Relaxed structures from a DFT study of the aqueous cleavage of the Si-O bond of Si(OSiH3)2(CH3)-OSiH3 (a cluster model of a low-k organosilicate) by acetic acid; 3 further explicit waters

They can include metastable forms and fragments. Learned potentials proposed many of the starting structures.

The reactants' complex (3 C, 22 H, 8 O and 4 Si atoms, singlet), relaxed in B3LYP-D4 in a continuum of water:
37
pbc="F F F"
C -1.203 -2.461 -1.881
Si -0.626 -1.165 -0.713
O -1.104 0.323 -1.157
Si -2.318 1.322 -1.647
O 1.015 -1.141 -0.612
Si 2.324 -0.708 -1.538
O -1.18 -1.437 0.809
Si -1.59 -2.683 1.825
O 1.732 1.974 0.507
C 0.785 2.769 0.054
C 1.128 3.44 -1.244
O -0.29 2.935 0.632
O 1.817 -1.839 2.048
O 1.274 0.766 2.756
O -1.443 1.056 2.311
H -0.804 -2.277 -2.891
H -0.867 -3.458 -1.555
H -2.304 -2.468 -1.941
H -3.126 1.746 -0.481
H -3.188 0.601 -2.609
H -1.717 2.5 -2.307
H 2.008 0.494 -2.34
H 2.658 -1.833 -2.445
H 3.456 -0.454 -0.623
H -1.348 -2.231 3.211
H -0.772 -3.878 1.514
H -3.025 -3.001 1.641
H 1.498 1.518 1.394
H 0.406 4.232 -1.473
H 1.102 2.682 -2.043
H 2.15 3.845 -1.207
H 2.756 -2.077 2.061
H 1.6 -1.71 1.103
H 0.29 0.788 2.802
H 1.499 -0.18 2.582
H -1.492 0.258 1.753
H -1.102 1.753 1.707

The products' complex (3 C, 22 H, 8 O and 4 Si atoms, singlet), relaxed in B3LYP-D4 in a continuum of water:
37
pbc="F F F"
C 3.479 0.335 -1.167
Si 1.777 0.014 -0.578
O 0.755 1.222 -0.921
Si -0.565 1.832 -1.699
O 1.706 -0.326 0.997
Si 1.851 -1.185 2.389
O -0.07 2.305 2.535
Si 0.988 3.284 1.746
O -0.842 -1.457 -0.612
C 0.018 -1.9 -1.368
C -0.183 -3.058 -2.29
O 1.232 -1.36 -1.427
O -3.966 0.47 0.971
O -1.324 0.116 1.713
O -3.599 -1.467 -0.954
H 3.888 1.224 -0.662
H 3.49 0.514 -2.253
H 4.133 -0.523 -0.943
H -0.982 0.893 -2.767
H -0.191 3.134 -2.295
H -1.668 2.019 -0.733
H 0.888 -2.311 2.379
H 1.575 -0.287 3.53
H 3.231 -1.718 2.495
H 0.408 3.846 0.498
H 2.263 2.603 1.409
H 1.278 4.401 2.678
H -1.016 -0.381 0.932
H -1.2 -3.455 -2.198
H 0.556 -3.839 -2.052
H 0.009 -2.731 -3.323
H -3.939 -0.247 0.291
H -4.603 0.165 1.635
H -0.482 1.493 2.125
H -2.276 0.296 1.523
H -3.99 -2.327 -0.741
H -2.629 -1.596 -0.863

An intermediate (3 C, 22 H, 8 O and 4 Si atoms, singlet), relaxed in B3LYP-D4 in a continuum of water:
37
pbc="F F F"
C -0.001 1.908 0.636
Si 0.697 0.246 0.17
O 1.957 -0.447 1.001
Si 2.177 -1.313 2.383
O 1.767 0.909 -1.06
Si 3.307 0.461 -1.41
O -0.071 -0.767 -0.958
Si -0.423 -2.387 -0.939
O -2.527 -0.029 1.116
C -1.677 -0.634 1.8
C -2.091 -1.413 3.026
O -0.417 -0.665 1.541
O -3.037 1.381 -1.101
O -1.275 0.722 -2.772
O 0.562 2.477 -2.886
H -0.63 1.903 1.534
H -0.596 2.304 -0.202
H 0.837 2.607 0.789
H 3.647 -1.483 2.521
H 1.563 -2.659 2.315
H 1.68 -0.593 3.579
H 3.438 -1.006 -1.604
H 4.275 0.892 -0.37
H 3.676 1.131 -2.685
H 0.672 -3.142 -0.289
H -0.55 -2.802 -2.356
H -1.701 -2.662 -0.243
H -0.77 0.073 -2.192
H -1.543 -1.032 3.903
H -3.171 -1.343 3.202
H -1.803 -2.468 2.897
H -3.93 1.08 -1.331
H -2.779 0.863 -0.29
H -2.051 1.038 -2.145
H -0.618 1.511 -2.898
H 0.32 3.335 -2.504
H 1.084 2.006 -2.18

A reactant or product on its own (3 C, 12 H, 4 O and 3 Si atoms, singlet), relaxed in B3LYP-D4 in a continuum of water:
22
pbc="F F F"
C -0.693 -3.075 -0.628
C -0.234 -1.743 -0.125
O 0.436 -1.562 0.88
O -0.632 -0.717 -0.891
Si -0.272 0.915 -0.595
C -1.049 1.871 -1.948
O -0.89 1.308 0.853
Si -1.06 0.964 2.458
O 1.344 1.078 -0.597
Si 2.797 0.655 0.061
H -0.34 -3.879 0.029
H -0.315 -3.225 -1.651
H -1.793 -3.082 -0.681
H -0.852 2.947 -1.813
H -2.139 1.715 -1.956
H -0.642 1.563 -2.924
H -1.865 -0.268 2.627
H -1.768 2.108 3.077
H 0.266 0.795 3.093
H 3.789 1.659 -0.388
H 3.197 -0.687 -0.423
H 2.715 0.659 1.539
